Relaxed surfaces of Fe7Ge (I4/mmm)

Miller indices refer to the conventional cell with roughly a = 3.5 Å, c = 15.3 Å. A slab's termination, or an adsorbate's site, needn't be the most stable one. Unless it was free, the lattice is the bulk crystal's, which may come from another functional.

A (001) slab with H added as an adsorbate (56 Fe, 8 Ge and 1 H atoms, net moment 152 μB), relaxed in r2SCAN with the first 32 atoms held:
65
Lattice="7.0485 0 0 0 7.0485 0 0 0 27.8508" pbc="T T F"
Fe 0 0 5.847
Fe 3.524 0 5.847
Ge 1.762 1.762 5.807
Ge 5.286 1.762 5.807
Fe 0 3.524 5.847
Fe 3.524 3.524 5.847
Ge 1.762 5.286 5.807
Ge 5.286 5.286 5.807
Fe 1.762 0 7.762
Fe 5.286 0 7.762
Fe 0 1.762 7.762
Fe 3.524 1.762 7.762
Fe 1.762 3.524 7.762
Fe 5.286 3.524 7.762
Fe 0 5.286 7.762
Fe 3.524 5.286 7.762
Fe 0 0 9.696
Fe 3.524 0 9.696
Fe 0 3.524 9.696
Fe 3.524 3.524 9.696
Fe 1.762 1.762 9.764
Fe 5.286 1.762 9.764
Fe 1.762 5.286 9.764
Fe 5.286 5.286 9.764
Fe 1.762 0 11.711
Fe 5.286 0 11.711
Fe 0 1.762 11.711
Fe 3.524 1.762 11.711
Fe 1.762 3.524 11.711
Fe 5.286 3.524 11.711
Fe 0 5.286 11.711
Fe 3.524 5.286 11.711
Ge 0 0 13.649
Ge 3.524 0 13.639
Fe 1.761 1.761 13.638
Fe 5.287 1.761 13.638
Ge 0 3.524 13.639
Ge 3.524 3.524 13.637
Fe 1.761 5.287 13.638
Fe 5.287 5.287 13.638
Fe 1.771 0 15.57
Fe 5.278 0 15.57
Fe 0 1.771 15.57
Fe 3.524 1.767 15.566
Fe 1.767 3.524 15.566
Fe 5.282 3.524 15.566
Fe 0 5.278 15.57
Fe 3.524 5.282 15.566
Fe 0 0 17.536
Fe 1.759 1.759 17.53
Fe 5.29 1.759 17.53
Fe 1.759 5.29 17.53
Fe 5.29 5.29 17.53
Fe 3.524 0 17.581
Fe 0 3.524 17.581
Fe 3.524 3.524 17.584
Fe 3.524 1.731 19.449
Fe 1.731 3.524 19.449
Fe 5.318 3.524 19.449
Fe 3.524 5.318 19.449
Fe 1.731 0 19.507
Fe 5.318 0 19.507
Fe 0 1.731 19.507
Fe 0 5.318 19.507
H 0 0 20.34

A (001) slab with N added as an adsorbate (56 Fe, 8 Ge and 1 N atoms, net moment 152.3 μB), relaxed in r2SCAN with the first 32 atoms held:
65
Lattice="7.0485 0 0 0 7.0485 0 0 0 27.8508" pbc="T T F"
Fe 0 0 5.847
Fe 3.524 0 5.847
Ge 1.762 1.762 5.807
Ge 5.286 1.762 5.807
Fe 0 3.524 5.847
Fe 3.524 3.524 5.847
Ge 1.762 5.286 5.807
Ge 5.286 5.286 5.807
Fe 1.762 0 7.762
Fe 5.286 0 7.762
Fe 0 1.762 7.762
Fe 3.524 1.762 7.762
Fe 1.762 3.524 7.762
Fe 5.286 3.524 7.762
Fe 0 5.286 7.762
Fe 3.524 5.286 7.762
Fe 0 0 9.696
Fe 3.524 0 9.696
Fe 0 3.524 9.696
Fe 3.524 3.524 9.696
Fe 1.762 1.762 9.764
Fe 5.286 1.762 9.764
Fe 1.762 5.286 9.764
Fe 5.286 5.286 9.764
Fe 1.762 0 11.711
Fe 5.286 0 11.711
Fe 0 1.762 11.711
Fe 3.524 1.762 11.711
Fe 1.762 3.524 11.711
Fe 5.286 3.524 11.711
Fe 0 5.286 11.711
Fe 3.524 5.286 11.711
Ge 0 0 13.645
Ge 3.525 0 13.645
Fe 1.762 1.762 13.636
Fe 5.286 1.762 13.639
Ge 0 3.525 13.645
Ge 3.525 3.525 13.645
Fe 1.762 5.286 13.639
Fe 5.286 5.286 13.636
Fe 1.762 0.001 15.576
Fe 0.001 1.762 15.576
Fe 3.523 1.762 15.576
Fe 1.762 3.523 15.576
Fe 5.286 3.526 15.57
Fe 3.526 5.286 15.57
Fe 7.046 5.286 15.57
Fe 5.286 7.046 15.57
Fe 1.762 1.762 17.539
Fe 5.286 1.762 17.54
Fe 1.762 5.286 17.54
Fe 5.286 5.286 17.544
Fe 3.534 3.534 17.584
Fe 7.038 3.534 17.584
Fe 3.534 7.038 17.584
Fe 7.038 7.038 17.584
Fe 3.61 1.762 19.466
Fe 6.963 1.762 19.466
Fe 1.762 3.61 19.466
Fe 5.286 3.56 19.526
Fe 3.56 5.286 19.526
Fe 7.013 5.286 19.526
Fe 1.762 6.963 19.466
Fe 5.286 7.013 19.526
N 1.762 1.762 19.935

A (001) slab with N added as an adsorbate (56 Fe, 8 Ge and 1 N atoms, net moment 151.5 μB), relaxed in r2SCAN with the first 32 atoms held:
65
Lattice="7.0485 0 0 0 7.0485 0 0 0 27.8508" pbc="T T F"
Fe 0 0 5.847
Fe 3.524 0 5.847
Ge 1.762 1.762 5.807
Ge 5.286 1.762 5.807
Fe 0 3.524 5.847
Fe 3.524 3.524 5.847
Ge 1.762 5.286 5.807
Ge 5.286 5.286 5.807
Fe 1.762 0 7.762
Fe 5.286 0 7.762
Fe 0 1.762 7.762
Fe 3.524 1.762 7.762
Fe 1.762 3.524 7.762
Fe 5.286 3.524 7.762
Fe 0 5.286 7.762
Fe 3.524 5.286 7.762
Fe 0 0 9.696
Fe 3.524 0 9.696
Fe 0 3.524 9.696
Fe 3.524 3.524 9.696
Fe 1.762 1.762 9.764
Fe 5.286 1.762 9.764
Fe 1.762 5.286 9.764
Fe 5.286 5.286 9.764
Fe 1.762 0 11.711
Fe 5.286 0 11.711
Fe 0 1.762 11.711
Fe 3.524 1.762 11.711
Fe 1.762 3.524 11.711
Fe 5.286 3.524 11.711
Fe 0 5.286 11.711
Fe 3.524 5.286 11.711
Ge 0 0 13.636
Ge 3.524 0 13.638
Fe 1.763 1.763 13.643
Fe 5.286 1.763 13.643
Ge 0 3.524 13.638
Ge 3.524 3.524 13.634
Fe 1.763 5.286 13.643
Fe 5.286 5.286 13.643
Fe 1.763 0 15.57
Fe 5.285 0 15.57
Fe 0 1.763 15.57
Fe 3.524 1.765 15.563
Fe 1.765 3.524 15.563
Fe 5.284 3.524 15.563
Fe 0 5.285 15.57
Fe 3.524 5.284 15.563
Fe 1.774 1.774 17.531
Fe 5.275 1.774 17.531
Fe 1.774 5.275 17.531
Fe 5.275 5.275 17.531
Fe 0 0 17.563
Fe 3.524 0 17.565
Fe 0 3.524 17.565
Fe 3.524 3.524 17.572
Fe 1.854 0 19.453
Fe 5.195 0 19.453
Fe 3.524 1.801 19.506
Fe 0 1.854 19.453
Fe 1.801 3.524 19.506
Fe 5.248 3.524 19.506
Fe 0 5.195 19.453
Fe 3.524 5.248 19.506
N 0 0 19.879

A (001) slab (56 Fe and 8 Ge atoms, net moment 152.2 μB), relaxed in r2SCAN with the first 32 atoms held:
64
Lattice="7.0485 0 0 0 7.0485 0 0 0 27.8508" pbc="T T F"
Fe 0 0 5.847
Fe 3.524 0 5.847
Ge 1.762 1.762 5.807
Ge 5.286 1.762 5.807
Fe 0 3.524 5.847
Fe 3.524 3.524 5.847
Ge 1.762 5.286 5.807
Ge 5.286 5.286 5.807
Fe 1.762 0 7.762
Fe 5.286 0 7.762
Fe 0 1.762 7.762
Fe 3.524 1.762 7.762
Fe 1.762 3.524 7.762
Fe 5.286 3.524 7.762
Fe 0 5.286 7.762
Fe 3.524 5.286 7.762
Fe 0 0 9.696
Fe 3.524 0 9.696
Fe 0 3.524 9.696
Fe 3.524 3.524 9.696
Fe 1.762 1.762 9.764
Fe 5.286 1.762 9.764
Fe 1.762 5.286 9.764
Fe 5.286 5.286 9.764
Fe 1.762 0 11.711
Fe 5.286 0 11.711
Fe 0 1.762 11.711
Fe 3.524 1.762 11.711
Fe 1.762 3.524 11.711
Fe 5.286 3.524 11.711
Fe 0 5.286 11.711
Fe 3.524 5.286 11.711
Ge 0 0 13.642
Ge 3.525 0 13.642
Fe 1.762 1.762 13.643
Fe 5.286 1.762 13.641
Ge 0 3.525 13.642
Ge 3.525 3.525 13.642
Fe 1.762 5.286 13.641
Fe 5.286 5.286 13.643
Fe 5.286 0 15.573
Fe 3.525 1.762 15.57
Fe 7.048 1.762 15.57
Fe 1.762 3.525 15.57
Fe 5.286 3.524 15.573
Fe 0 5.286 15.573
Fe 3.524 5.286 15.573
Fe 1.762 7.048 15.57
Fe 1.762 1.762 17.53
Fe 5.286 1.762 17.534
Fe 1.762 5.286 17.534
Fe 5.286 5.286 17.536
Fe 3.526 3.526 17.577
Fe 7.047 3.526 17.577
Fe 3.526 7.047 17.577
Fe 7.047 7.047 17.577
Fe 3.531 1.762 19.459
Fe 7.042 1.762 19.459
Fe 1.762 3.531 19.459
Fe 5.286 3.53 19.483
Fe 3.53 5.286 19.483
Fe 7.043 5.286 19.483
Fe 1.762 7.042 19.459
Fe 5.286 7.043 19.483
